Relaxed point defects in ScInN2 (R-3m)

Each is one defect in a periodic cell, named by the atoms that it adds and removes. Nearby atoms may have rearranged, and its site needn't be the most stable one. Unless it was free, the lattice is the bulk crystal's, which may come from another functional.

N in place of one In atom (In14N31Sc15, charge -4), relaxed in r2SCAN:
60
Lattice="4.8875 6.5842 5.2182 -3.2583 7.5248 -5.2182 -4.8875 6.5842 5.2182" pbc="T T T"
In -1.63 6.583 -2.625
In -3.252 9.419 -2.632
N -1.647 4.74 -1.268
N -4.871 10.323 -1.273
N -1.617 10.375 -1.279
N -3.254 7.546 -1.245
Sc 0.001 5.642 -0.055
Sc -1.634 2.852 0.011
Sc -6.512 11.265 0.035
Sc -3.272 11.302 -0.045
Sc 0.013 11.299 -0.018
Sc -3.26 5.734 0.091
Sc -4.825 8.445 0.076
Sc -1.673 8.445 0.067
N -1.521 6.558 1.12
N -3.249 9.512 1.126
N 0.016 3.78 1.242
N 1.63 6.61 1.225
N 0.002 9.423 1.229
N -1.619 12.26 1.193
N -3.225 15.088 1.24
N -0.022 15.076 1.248
N -4.876 12.22 1.267
N 1.608 12.214 1.272
N -6.516 15.062 1.274
In 1.632 4.725 2.546
In -1.612 4.751 2.549
In -3.268 13.19 2.542
In -0.095 7.55 2.596
In -4.848 10.3 2.582
In -1.661 10.307 2.572
In 1.626 10.358 2.64
In 0.011 13.187 2.584
In -4.895 15.999 2.584
In -1.622 16.013 2.63
N -3.274 6.735 3.678
N -0.023 5.677 3.909
N 3.284 5.654 3.924
N -3.251 11.284 3.906
N 0.013 11.329 3.94
N -4.878 14.118 3.939
N -1.651 14.109 3.931
N 1.631 8.468 3.961
N -5.056 8.656 4.045
N -1.458 8.656 4.039
N -3.285 16.901 3.971
N -3.255 5.364 4.083
Sc -3.256 9.305 5.032
Sc -4.79 6.635 5.079
Sc -1.733 6.641 5.063
Sc 1.629 6.636 5.191
Sc 0.005 9.434 5.225
Sc -1.63 12.226 5.161
Sc -3.26 15.027 5.208
N -0.101 13.133 6.341
N -1.633 10.366 6.463
N 1.631 10.428 6.519
N -1.635 15.971 6.468
In -0.012 11.331 7.77
In -1.526 14.131 7.818

N in place of one In atom (In14N31Sc15, charge -6), loosely relaxed in r2SCAN:
60
Lattice="4.8875 6.5842 5.2182 -3.2583 7.5248 -5.2182 -4.8875 6.5842 5.2182" pbc="T T T"
In -1.629 6.587 -2.589
In -3.266 9.466 -2.608
N -1.606 4.701 -1.264
N -3.254 7.589 -1.258
N -4.903 10.411 -1.273
N -1.609 10.433 -1.278
N -6.537 13.106 -0.595
Sc 0.012 5.663 -0.055
Sc -1.637 2.872 0
Sc -4.852 8.489 0.036
Sc -1.635 8.489 0.007
Sc -3.253 11.328 -0.004
Sc 0.001 11.333 0.026
Sc -6.511 11.307 0.108
Sc -3.254 5.799 0.301
N -1.312 6.746 0.95
N -3.247 9.529 1.133
N 1.629 6.611 1.215
N 0.015 9.466 1.232
N -1.616 12.27 1.206
N -3.249 15.061 1.23
N -0.007 3.807 1.261
N -4.825 12.207 1.336
N -0.006 15.046 1.288
N -6.521 15.147 1.308
N 1.558 12.216 1.369
N -3.257 6.009 2.26
In -1.657 4.759 2.636
In 1.633 4.751 2.563
In -0.104 7.534 2.591
In -4.827 10.257 2.616
In -1.677 10.261 2.593
In -3.252 13.187 2.564
In -4.871 16.044 2.596
In -1.634 16.016 2.601
In 1.618 10.362 2.688
In -0.003 13.172 2.664
N 1.626 8.425 3.907
N -3.245 11.25 3.912
N -0.05 11.272 3.947
N -4.836 14.178 3.875
N -1.693 14.158 3.879
N 0.002 5.681 3.955
N 3.261 5.666 3.972
N -1.577 8.51 4.04
N -3.26 16.965 3.991
N -4.944 8.506 4.057
Sc -3.258 9.341 5.103
Sc -4.839 6.631 5.221
Sc -1.692 6.622 5.185
Sc 1.633 6.648 5.21
Sc 0.009 9.441 5.217
Sc -1.637 12.237 5.175
Sc -3.253 15.048 5.243
N -0.306 13.32 6.166
N 1.628 10.128 6.34
N -1.611 10.389 6.492
N -1.65 15.994 6.511
In -1.513 14.114 7.817
In 0.036 11.337 7.877

N in place of one In atom (In14N31Sc15, charge +1, atomic moments summing to 0.7 μB), loosely relaxed in r2SCAN:
60
Lattice="4.8875 6.5842 5.2182 -3.2583 7.5248 -5.2182 -4.8875 6.5842 5.2182" pbc="T T T"
In -1.642 6.587 -2.594
In -3.262 9.388 -2.599
N -1.626 10.349 -1.265
N -4.917 10.368 -1.262
N -1.653 4.766 -1.195
N -3.265 7.509 -1.215
Sc 0.112 5.556 -0.13
Sc -0.019 0.102 -0.036
Sc -1.638 2.863 -0.009
Sc -3.256 11.307 -0.03
Sc 0.038 11.315 -0.005
Sc -4.838 8.415 0.074
Sc -1.7 8.553 0.053
Sc -4.851 14.081 0.083
N -3.276 9.525 1.123
N -0.004 3.802 1.229
N 1.594 6.571 1.209
N -4.916 12.251 1.226
N -1.617 12.256 1.222
N 1.661 12.251 1.211
N -6.52 15.061 1.249
N -3.274 15.08 1.219
N -0.003 9.404 1.25
N -0.002 15.068 1.255
N -1.969 6.78 1.701
In -1.682 10.29 2.527
In -1.572 4.637 2.613
In 1.652 4.698 2.578
In 0.111 7.524 2.598
In -4.83 10.235 2.592
In 1.618 10.367 2.637
In -3.247 13.168 2.572
In -0.015 13.17 2.594
In -4.895 16.014 2.616
In -1.624 15.978 2.639
N -2.559 7.122 2.929
N -3.118 6.058 3.699
N -1.949 8.14 3.691
N 3.289 5.652 3.943
N -3.278 11.235 3.918
N -0.048 11.221 3.944
N -1.665 14.099 3.938
N 0.011 5.675 3.951
N 1.599 8.486 3.975
N -4.91 14.093 4.003
N -3.226 16.991 3.964
N -5.002 8.522 4.066
Sc 1.638 6.6 5.2
Sc -3.329 9.327 5.173
Sc -1.628 12.196 5.176
Sc -3.289 14.991 5.203
Sc 0.106 9.477 5.314
Sc 1.556 12.302 5.291
Sc -1.62 17.725 5.318
N -0.124 13.121 6.346
N -1.642 10.3 6.4
N 1.604 10.381 6.489
N -1.638 15.99 6.487
In 0.021 11.381 7.794
In -1.528 14.107 7.822

N in place of one In atom (In14N31Sc15, charge -1, atomic moments summing to 0.7 μB), loosely relaxed in r2SCAN:
60
Lattice="4.8875 6.5842 5.2182 -3.2583 7.5248 -5.2182 -4.8875 6.5842 5.2182" pbc="T T T"
In -1.629 6.565 -2.605
In -3.254 9.416 -2.576
N -1.643 4.698 -1.272
N -4.918 10.397 -1.272
N -1.627 10.373 -1.273
N -3.271 7.532 -1.23
Sc -0.005 5.642 -0.052
Sc -3.276 11.304 -0.016
Sc -0.003 11.304 0.005
Sc -3.26 5.719 0.096
Sc -4.838 8.413 0.096
Sc -1.68 8.441 0.089
N -1.537 6.528 1.149
N -3.269 9.507 1.148
N 0.021 3.754 1.232
N 1.627 6.596 1.229
N -0.007 9.42 1.24
N -4.908 12.266 1.212
N -1.626 12.264 1.215
N 1.633 12.251 1.233
N -6.528 15.042 1.253
N -3.238 15.068 1.256
N -0.023 15.061 1.271
In -1.541 4.688 2.49
In 1.625 4.718 2.568
In -0.086 7.526 2.594
In -4.84 10.254 2.606
In -1.682 10.263 2.589
In 1.611 10.346 2.634
In -3.256 13.151 2.586
In -0.018 13.151 2.63
In -4.913 15.995 2.634
In -1.632 16.001 2.646
N -3.27 6.807 3.563
N -3.262 5.626 3.931
N -0.043 5.679 3.944
N -3.265 11.241 3.913
N -0.008 11.281 3.944
N -4.874 14.115 3.941
N 3.296 5.655 3.96
N 1.624 8.46 3.97
N -1.654 14.108 3.953
N -3.251 16.97 3.972
N -5.034 8.519 4.076
N -1.511 8.523 4.073
Sc -3.265 9.339 5.134
Sc 1.624 6.604 5.19
Sc 0.018 9.441 5.197
Sc 3.225 9.443 5.199
Sc -1.643 12.227 5.17
Sc -3.275 15.01 5.22
Sc -1.542 6.708 5.28
Sc 4.789 6.705 5.289
Sc -1.622 17.787 5.296
N -0.106 13.112 6.376
N -1.661 10.333 6.452
N 1.62 10.389 6.516
N -1.63 16.001 6.462
In -0.1 11.264 7.712
In -1.563 14.103 7.821

N in place of one In atom (In14N31Sc15, charge -3, atomic moments summing to 0.7 μB), loosely relaxed in r2SCAN:
60
Lattice="4.8875 6.5842 5.2182 -3.2583 7.5248 -5.2182 -4.8875 6.5842 5.2182" pbc="T T T"
In -1.637 6.574 -2.601
In -3.259 9.417 -2.602
N -1.649 4.721 -1.264
N -4.892 10.341 -1.26
N -1.626 10.371 -1.262
N -3.265 7.537 -1.228
Sc -0.005 5.633 -0.042
Sc -3.278 11.301 -0.025
Sc 0.001 11.299 -0.001
Sc -3.266 5.726 0.103
Sc -4.834 8.434 0.094
Sc -1.682 8.439 0.089
N -1.534 6.539 1.138
N -3.261 9.508 1.144
N 0.014 3.763 1.247
N 1.624 6.6 1.236
N -0.004 9.416 1.243
N -1.627 12.256 1.21
N -3.246 15.072 1.249
N -4.896 12.235 1.254
N 1.611 12.228 1.265
N -6.525 15.054 1.293
N -0.017 15.061 1.258
In -1.601 4.723 2.535
In 1.622 4.717 2.565
In -0.096 7.532 2.603
In -4.857 10.284 2.592
In -1.67 10.285 2.585
In 1.617 10.35 2.64
In -3.271 13.173 2.567
In -0.003 13.173 2.607
In -4.906 15.997 2.614
In -1.627 15.999 2.635
N -3.274 6.763 3.671
N 3.287 5.648 3.949
N -0.042 5.672 3.935
N -3.261 11.265 3.912
N -0.003 11.306 3.946
N -1.657 14.105 3.946
N -3.265 5.44 4.02
N 1.623 8.457 3.968
N -4.881 14.112 3.953
N -3.276 16.922 3.979
N -5.054 8.6 4.059
N -1.483 8.595 4.062
Sc -3.266 9.308 5.061
Sc 1.626 6.621 5.2
Sc -4.836 6.66 5.171
Sc -1.68 6.672 5.169
Sc 0.007 9.434 5.217
Sc 3.239 9.431 5.222
Sc -1.641 12.219 5.174
Sc -3.269 15.018 5.221
Sc -1.63 17.84 5.254
N -0.106 13.121 6.361
N -1.652 10.348 6.467
N 1.62 10.394 6.514
N -1.641 15.982 6.47
In -0.044 11.302 7.754
In -1.545 14.114 7.825

N in place of one In atom (In14N31Sc15, charge -5, atomic moments summing to 0.8 μB), loosely relaxed in r2SCAN:
60
Lattice="4.8875 6.5842 5.2182 -3.2583 7.5248 -5.2182 -4.8875 6.5842 5.2182" pbc="T T T"
In -1.634 6.581 -2.585
In -3.263 9.449 -2.617
N -1.609 4.705 -1.261
N -4.901 10.402 -1.279
N -1.61 10.418 -1.282
N -3.252 7.567 -1.24
N -6.508 13.086 -0.68
Sc 0.004 5.665 -0.062
Sc -1.635 2.883 -0.008
Sc -4.848 8.484 0.029
Sc -1.642 8.483 0.013
Sc -3.253 11.324 -0.011
Sc 0 11.328 0.022
Sc -6.506 11.283 0.099
Sc -3.258 5.818 0.4
N -1.372 6.701 0.989
N -3.249 9.525 1.127
N 1.629 6.615 1.213
N 0.013 9.459 1.231
N -1.615 12.268 1.202
N -3.24 15.071 1.231
N -0.005 3.804 1.256
N -4.838 12.218 1.317
N 1.58 12.224 1.339
N -6.521 15.124 1.287
N -0.002 15.051 1.274
N -3.307 6.073 2.545
In -1.644 4.747 2.613
In 1.626 4.748 2.558
In -0.095 7.544 2.585
In -4.825 10.262 2.608
In -1.676 10.265 2.587
In -3.252 13.186 2.559
In -4.88 16.024 2.592
In -1.629 16.016 2.598
In 1.622 10.37 2.685
In 0.007 13.17 2.654
N -0.007 5.684 3.94
N 1.631 8.439 3.923
N -3.246 11.256 3.913
N -0.043 11.28 3.944
N -4.845 14.165 3.893
N -1.685 14.153 3.888
N 3.266 5.665 3.956
N -1.564 8.522 4.041
N -3.26 16.959 3.984
N -4.953 8.522 4.057
Sc -3.254 9.35 5.106
Sc -4.838 6.645 5.166
Sc -1.667 6.643 5.167
Sc 1.639 6.647 5.206
Sc 0.01 9.454 5.202
Sc -1.635 12.248 5.157
Sc -3.255 15.048 5.234
N -0.254 13.283 6.184
N 1.628 10.215 6.373
N -1.622 10.382 6.479
N -1.643 15.989 6.501
In -0.015 11.288 7.838
In -1.514 14.116 7.806

Sc in place of one N atom (In15N29Sc16, charge +2, atomic moments summing to 1.4 μB), loosely relaxed in r2SCAN:
60
Lattice="4.8875 6.5842 5.2182 -3.2583 7.5248 -5.2182 -4.8875 6.5842 5.2182" pbc="T T T"
In -1.696 6.645 -2.534
In -3.254 9.326 -2.538
N -1.601 4.583 -1.28
N -4.967 10.442 -1.282
N -1.547 10.454 -1.291
Sc -1.249 8.783 -0.129
Sc 0.009 0.027 0.017
Sc -0.023 5.637 -0.048
Sc -3.254 11.326 -0.047
Sc -6.57 11.411 -0.027
Sc 0.056 11.431 -0.039
Sc -4.895 14.079 0.016
Sc -3.244 7.47 0.13
N -3.253 9.321 1.111
N 0 3.751 1.231
N -1.691 6.589 1.159
N 1.632 6.581 1.204
N 0.057 9.438 1.24
N -4.898 12.234 1.245
N -1.626 12.232 1.235
N 1.633 12.259 1.21
N -3.271 15.038 1.191
N -0.009 15.035 1.194
N -6.493 15.081 1.18
In 1.633 10.313 2.528
In -4.852 16.033 2.514
In -1.67 15.988 2.525
In -1.621 4.69 2.572
In 1.627 4.717 2.559
In 0.006 7.494 2.581
In -4.887 10.36 2.576
In -1.635 10.356 2.566
In -3.26 13.164 2.565
In 0.06 13.212 2.674
In -3.26 7.508 2.785
N -3.265 5.637 3.942
N -0.013 5.627 3.928
N 3.285 5.671 3.919
N -1.628 8.448 3.912
N 1.625 8.429 3.934
N -4.887 8.464 3.927
N -0.029 11.167 3.918
N -3.261 11.283 3.917
N -4.815 14.142 3.943
N -1.701 14.145 3.931
N -3.266 16.949 3.943
Sc -0.068 9.276 5.134
Sc 1.616 11.676 5.087
Sc -0.369 15.352 5.089
Sc 1.632 6.578 5.188
Sc 3.33 9.284 5.2
Sc -3.268 9.435 5.233
Sc -1.618 12.221 5.17
Sc -3.261 15.034 5.165
N -1.614 10.374 6.406
N 0.074 13.182 6.367
N 1.62 10.247 6.464
N -1.674 16.023 6.462
In -0.001 11.284 7.789
In -1.637 14.096 7.799

Sc in place of one N atom (In15N29Sc16, charge +4), loosely relaxed in r2SCAN:
60
Lattice="4.8875 6.5842 5.2182 -3.2583 7.5248 -5.2182 -4.8875 6.5842 5.2182" pbc="T T T"
In -1.652 6.615 -2.615
In -3.25 9.373 -2.607
N -1.622 4.662 -1.294
N -4.918 10.389 -1.295
N -1.592 10.407 -1.305
Sc -1.224 8.775 -0.095
Sc -3.252 11.318 -0.052
Sc 0.053 11.425 -0.066
Sc 0 0.023 0.007
Sc -0.011 5.629 -0.041
Sc -4.879 14.074 0.015
Sc -3.248 7.48 0.215
N -1.718 6.605 1.135
N -3.252 9.282 1.096
N -0.008 3.767 1.218
N 1.631 6.595 1.197
N 0.063 9.449 1.241
N -4.894 12.218 1.23
N -1.63 12.219 1.222
N 1.629 12.262 1.222
N -3.267 15.034 1.197
N 0.004 15.036 1.216
N -6.502 15.07 1.199
In 1.628 10.335 2.546
In -4.861 16.026 2.517
In -1.66 15.975 2.539
In -1.61 4.687 2.589
In 1.628 4.72 2.554
In 0.015 7.504 2.582
In -4.888 10.368 2.592
In -1.632 10.36 2.58
In -3.263 13.153 2.559
In 0.002 13.173 2.577
In -3.257 7.521 2.856
N -3.265 5.627 3.937
N -0.012 5.631 3.924
N 3.279 5.667 3.913
N 1.629 8.442 3.942
N -4.902 8.473 3.928
N -1.611 8.462 3.915
N -3.259 11.283 3.918
N -0.005 11.254 3.911
N -4.865 14.132 3.938
N -1.644 14.13 3.934
N -3.265 16.941 3.944
Sc -0.06 9.275 5.148
Sc -3.262 15.025 5.145
Sc -0.397 15.346 5.143
Sc 1.618 6.574 5.175
Sc 3.319 9.28 5.192
Sc -3.262 9.446 5.24
Sc 1.627 11.669 5.154
Sc -1.621 12.215 5.173
Sc -1.688 17.985 5.177
N 0.094 13.201 6.346
N -1.607 10.377 6.408
N 1.627 10.235 6.473
N -1.686 16.039 6.463
In -0.012 11.277 7.799
In -1.651 14.1 7.806

Sc in place of one N atom (In15N29Sc16, charge +6), loosely relaxed in r2SCAN:
60
Lattice="4.8875 6.5842 5.2182 -3.2583 7.5248 -5.2182 -4.8875 6.5842 5.2182" pbc="T T T"
In -1.524 6.543 -2.713
In -3.246 9.535 -2.707
N -1.645 4.727 -1.29
N -4.879 10.336 -1.291
N -1.625 10.358 -1.304
Sc 0.057 11.422 -0.061
Sc 0.009 0.024 0.019
Sc -0.021 5.65 -0.025
Sc -1.208 8.785 0.009
Sc -3.253 11.288 -0.049
Sc -4.859 14.067 -0.008
Sc -3.248 7.471 0.092
N -1.75 6.635 1.11
N -3.248 9.247 1.067
N -0.016 3.804 1.204
N 1.633 6.613 1.214
N -4.87 12.191 1.211
N -1.645 12.194 1.209
N -3.273 15.019 1.218
N 0.082 9.471 1.288
N 1.634 12.282 1.257
N 0.03 15.027 1.284
N -6.526 15.055 1.286
In -0.1 13.114 2.499
In -1.618 4.702 2.614
In 1.643 4.737 2.56
In 0.027 7.515 2.61
In -4.879 10.357 2.622
In -1.634 10.355 2.617
In 1.63 10.361 2.595
In -3.261 13.154 2.575
In -4.871 16.019 2.55
In -1.653 15.956 2.581
In -3.259 7.521 2.802
N -3.265 5.632 3.945
N -0.011 5.636 3.927
N 3.277 5.667 3.932
N -4.898 8.473 3.943
N -1.623 8.466 3.939
N -3.258 11.29 3.925
N 0.015 11.317 3.922
N -1.607 14.123 3.949
N 1.633 8.453 3.983
N -4.913 14.13 3.95
N -3.266 16.934 3.976
Sc 1.603 6.564 5.177
Sc -0.059 9.259 5.198
Sc 3.311 9.273 5.197
Sc -3.245 9.47 5.217
Sc 1.625 11.65 5.244
Sc -1.608 12.232 5.196
Sc -3.262 15.03 5.17
Sc -0.411 15.351 5.239
Sc -1.698 17.98 5.175
N 0.131 13.222 6.322
N -1.605 10.379 6.423
N 1.634 10.208 6.523
N -1.704 16.057 6.503
In -0.02 11.268 7.824
In -1.657 14.105 7.835

Sc in place of one N atom (In15N29Sc16, charge -2, atomic moments summing to 1.9 μB), loosely relaxed in r2SCAN:
60
Lattice="4.8875 6.5842 5.2182 -3.2583 7.5248 -5.2182 -4.8875 6.5842 5.2182" pbc="T T T"
Sc -3.245 7.536 -5.204
In -1.74 6.659 -2.457
In -3.248 9.311 -2.489
N -5.018 10.524 -1.276
N -1.49 10.493 -1.259
N -1.559 4.52 -1.225
Sc -3.334 7.553 -0.117
Sc -1.255 8.682 -0.135
Sc -1.563 2.712 -0.004
Sc -0.018 5.653 -0.033
Sc -3.252 11.265 -0.048
Sc -6.565 11.39 0
Sc 0.045 11.39 0.013
Sc -4.904 14.082 0.019
Sc -1.609 14.091 -0.006
N -6.475 15.082 1.144
N -1.663 6.6 1.188
N 1.637 6.574 1.235
N -3.243 9.381 1.163
N 1.635 12.261 1.176
N -3.271 15.03 1.209
N -0.021 15.035 1.159
N 0.012 3.729 1.261
N 0.073 9.463 1.291
N -4.911 12.246 1.267
N -1.618 12.24 1.258
In -4.866 16.014 2.544
In -1.665 15.991 2.537
In -1.612 4.718 2.574
In 1.637 4.711 2.576
In 0.002 7.504 2.588
In -4.874 10.345 2.575
In -1.634 10.343 2.57
In 1.639 10.336 2.591
In -3.265 13.146 2.572
In -3.25 7.52 2.685
In 0.094 13.235 2.728
N -0.001 5.63 3.948
N -3.264 5.663 3.935
N 3.275 5.677 3.934
N -4.863 8.449 3.942
N -1.631 8.432 3.931
N -3.254 11.265 3.937
N -1.802 14.143 3.93
N -3.269 16.965 3.926
N 1.62 8.406 3.953
N -0.043 11.086 3.975
N -4.737 14.121 3.961
Sc -0.403 15.318 5.025
Sc 1.646 11.799 5.115
Sc -0.04 9.306 5.158
Sc -3.262 9.408 5.232
Sc -1.587 12.245 5.17
Sc -3.255 15.092 5.197
N -1.617 10.356 6.429
N 0.025 13.16 6.416
N 1.628 10.258 6.461
N -1.679 16.037 6.546
In -0.007 11.298 7.808
In -1.622 14.102 7.809

Sc in place of one N atom (In15N29Sc16, charge -4, atomic moments summing to 1.9 μB), loosely relaxed in r2SCAN:
60
Lattice="4.8875 6.5842 5.2182 -3.2583 7.5248 -5.2182 -4.8875 6.5842 5.2182" pbc="T T T"
In -1.723 6.647 -2.475
In -3.247 9.304 -2.488
N -5.014 10.517 -1.254
N -1.488 10.503 -1.27
N -1.542 4.489 -1.236
Sc -1.24 8.697 -0.167
Sc -3.269 7.532 -0.143
Sc -3.256 11.251 -0.052
Sc -0.038 5.675 -0.044
Sc 0.043 11.38 0.011
Sc -4.906 14.086 0.01
Sc -1.616 14.088 -0.005
N 1.627 12.262 1.146
N -6.472 15.083 1.137
N -1.643 6.599 1.206
N 1.624 6.572 1.238
N -3.247 9.392 1.213
N -1.635 12.239 1.239
N -3.267 15.023 1.213
N -0.03 15.024 1.154
N 0.008 3.723 1.265
N 0.068 9.472 1.324
N -4.91 12.251 1.265
In -4.86 16.018 2.538
In -1.622 4.711 2.572
In 1.63 4.718 2.566
In -0.007 7.508 2.588
In -4.864 10.345 2.578
In -1.637 10.346 2.573
In 1.641 10.334 2.588
In -3.256 13.147 2.568
In -1.665 15.986 2.561
In -3.257 7.526 2.671
In 0.112 13.233 2.73
N -0.008 5.63 3.95
N -3.265 5.671 3.935
N 3.264 5.677 3.923
N -4.864 8.448 3.949
N -1.639 8.429 3.935
N 1.614 8.401 3.949
N -3.257 11.278 3.944
N -4.717 14.15 3.931
N -1.805 14.175 3.93
N -3.272 16.981 3.931
N -0.052 11.054 3.977
Sc 1.645 11.759 5.044
Sc -0.396 15.305 5.045
Sc -4.877 6.594 5.224
Sc -0.032 9.313 5.177
Sc 3.312 9.299 5.223
Sc -3.266 9.417 5.227
Sc -1.561 12.268 5.155
Sc -3.265 15.095 5.213
Sc -1.686 17.957 5.218
N -1.626 10.355 6.432
N 0.007 13.183 6.434
N 1.619 10.251 6.534
N -1.672 16.036 6.567
In -0.004 11.304 7.802
In -1.625 14.101 7.808

Sc in place of one N atom (In15N29Sc16, charge +3, atomic moments summing to 0.7 μB), loosely relaxed in r2SCAN:
60
Lattice="4.8875 6.5842 5.2182 -3.2583 7.5248 -5.2182 -4.8875 6.5842 5.2182" pbc="T T T"
In -1.635 6.636 -2.63
In -3.232 9.357 -2.582
N -1.658 4.694 -1.292
N -4.923 10.368 -1.287
N -1.551 10.463 -1.307
Sc -1.223 8.836 -0.13
Sc -3.257 11.319 -0.055
Sc 0.007 0.028 0.012
Sc -0.037 5.64 -0.044
Sc 0.068 11.447 -0.034
Sc -4.885 14.073 -0.003
Sc -3.17 7.467 0.169
N -3.235 9.289 1.093
N -0.009 3.765 1.216
N -1.68 6.584 1.175
N 1.626 6.59 1.205
N -4.883 12.216 1.226
N -1.616 12.227 1.234
N 1.656 12.265 1.22
N -3.267 15.028 1.192
N 0.012 15.047 1.208
N -6.489 15.081 1.169
N 0.073 9.454 1.252
In 1.629 10.33 2.544
In -4.842 16.038 2.502
In -1.662 15.974 2.535
In -1.615 4.674 2.581
In 1.624 4.728 2.555
In 0.006 7.505 2.584
In -4.902 10.374 2.585
In -1.639 10.352 2.568
In -3.254 13.162 2.559
In 0.057 13.199 2.671
In -3.269 7.505 2.812
N -3.262 5.618 3.935
N -0.009 5.626 3.932
N 3.292 5.674 3.921
N -1.633 8.445 3.916
N 1.632 8.439 3.947
N -4.905 8.485 3.916
N -0.055 11.164 3.929
N -3.277 11.285 3.91
N -4.87 14.144 3.929
N -1.71 14.137 3.943
N -3.261 16.943 3.949
Sc -0.079 9.265 5.137
Sc 1.537 11.672 5.137
Sc -0.382 15.287 5.142
Sc 1.63 6.573 5.192
Sc 3.309 9.294 5.204
Sc -3.274 9.443 5.23
Sc -1.646 12.211 5.167
Sc -3.268 15.03 5.166
Sc -1.675 17.965 5.171
N 0.098 13.192 6.346
N -1.618 10.38 6.409
N 1.615 10.237 6.473
N -1.672 16.021 6.462
In -0.01 11.276 7.799
In -1.653 14.097 7.812

Sc in place of one N atom (In15N29Sc16, charge +1, atomic moments summing to 0.7 μB), loosely relaxed in r2SCAN:
60
Lattice="4.8875 6.5842 5.2182 -3.2583 7.5248 -5.2182 -4.8875 6.5842 5.2182" pbc="T T T"
Sc -3.247 7.551 -5.193
In -1.689 6.659 -2.535
In -3.229 9.311 -2.508
N -1.615 4.584 -1.283
N -4.969 10.441 -1.279
N -1.509 10.508 -1.283
Sc -1.266 8.821 -0.166
Sc -0.042 5.642 -0.045
Sc -3.258 11.329 -0.043
Sc -6.563 11.397 -0.034
Sc 0.064 11.452 -0.015
Sc -4.896 14.076 0.008
Sc -3.196 7.472 0.07
N -3.247 9.326 1.105
N -0.002 3.745 1.234
N -1.678 6.585 1.172
N 1.63 6.581 1.208
N 0.056 9.451 1.234
N -4.895 12.23 1.243
N -1.617 12.238 1.246
N 1.657 12.265 1.207
N -3.267 15.028 1.2
N 0.001 15.042 1.202
N -6.48 15.082 1.151
In 1.634 10.312 2.526
In -4.848 16.035 2.516
In -1.665 15.985 2.535
In -1.622 4.688 2.562
In 1.627 4.725 2.556
In -0.004 7.498 2.574
In -1.647 10.347 2.557
In -4.887 10.359 2.57
In -3.256 13.159 2.568
In -3.268 7.51 2.771
In 0.103 13.228 2.766
N -3.26 5.638 3.935
N -0.009 5.628 3.929
N 3.291 5.686 3.922
N -1.635 8.432 3.914
N 1.629 8.416 3.932
N -4.892 8.471 3.923
N -0.065 11.074 3.931
N -3.272 11.278 3.918
N -4.819 14.141 3.938
N -1.767 14.153 3.939
N -3.265 16.96 3.938
Sc -0.073 9.263 5.136
Sc 1.55 11.687 5.051
Sc -0.358 15.302 5.075
Sc 1.645 6.575 5.205
Sc 3.318 9.294 5.209
Sc -3.273 9.424 5.229
Sc -1.627 12.222 5.166
Sc -3.27 15.045 5.172
N -1.618 10.372 6.41
N 0.078 13.182 6.366
N 1.612 10.252 6.459
N -1.663 16.018 6.451
In -0.004 11.289 7.793
In -1.633 14.096 7.801

Sc in place of one N atom (In15N29Sc16, charge +5, atomic moments summing to 0.6 μB), loosely relaxed in r2SCAN:
60
Lattice="4.8875 6.5842 5.2182 -3.2583 7.5248 -5.2182 -4.8875 6.5842 5.2182" pbc="T T T"
In -1.582 6.574 -2.676
In -3.25 9.466 -2.671
N -1.633 4.691 -1.298
N -4.899 10.366 -1.3
N -1.61 10.384 -1.311
Sc -1.216 8.78 -0.052
Sc -3.253 11.306 -0.055
Sc 0.054 11.423 -0.07
Sc 0.003 0.022 0.01
Sc -0.016 5.637 -0.039
Sc -4.869 14.071 -0.002
Sc -3.249 7.473 0.155
N -1.731 6.616 1.123
N -3.251 9.265 1.078
N -0.011 3.783 1.206
N 1.631 6.603 1.199
N -4.884 12.206 1.216
N -1.637 12.207 1.211
N 1.631 12.272 1.236
N -3.27 15.026 1.202
N 0.017 15.032 1.247
N -6.515 15.062 1.239
N 0.071 9.459 1.256
In -0.052 13.14 2.53
In -4.866 16.022 2.528
In -1.617 4.697 2.594
In 1.636 4.729 2.552
In 0.02 7.508 2.589
In 1.628 10.346 2.563
In -4.883 10.36 2.6
In -1.635 10.355 2.592
In -3.262 13.153 2.562
In -1.658 15.965 2.554
In -3.26 7.519 2.825
N -3.266 5.629 3.937
N -0.012 5.634 3.921
N 3.277 5.667 3.918
N -4.901 8.472 3.931
N -1.619 8.462 3.924
N -3.259 11.284 3.916
N 0.003 11.28 3.911
N -4.889 14.128 3.938
N -1.627 14.125 3.936
N 1.631 8.447 3.955
N -3.266 16.938 3.954
Sc 1.61 6.57 5.17
Sc -0.062 9.267 5.166
Sc 3.315 9.276 5.186
Sc -3.253 9.458 5.223
Sc 1.624 11.656 5.191
Sc -1.615 12.222 5.178
Sc -3.263 15.025 5.153
Sc -0.405 15.349 5.18
Sc -1.693 17.983 5.168
N 0.108 13.208 6.334
N -1.607 10.377 6.41
N 1.63 10.221 6.49
N -1.695 16.047 6.474
In -0.016 11.274 7.805
In -1.653 14.101 7.813
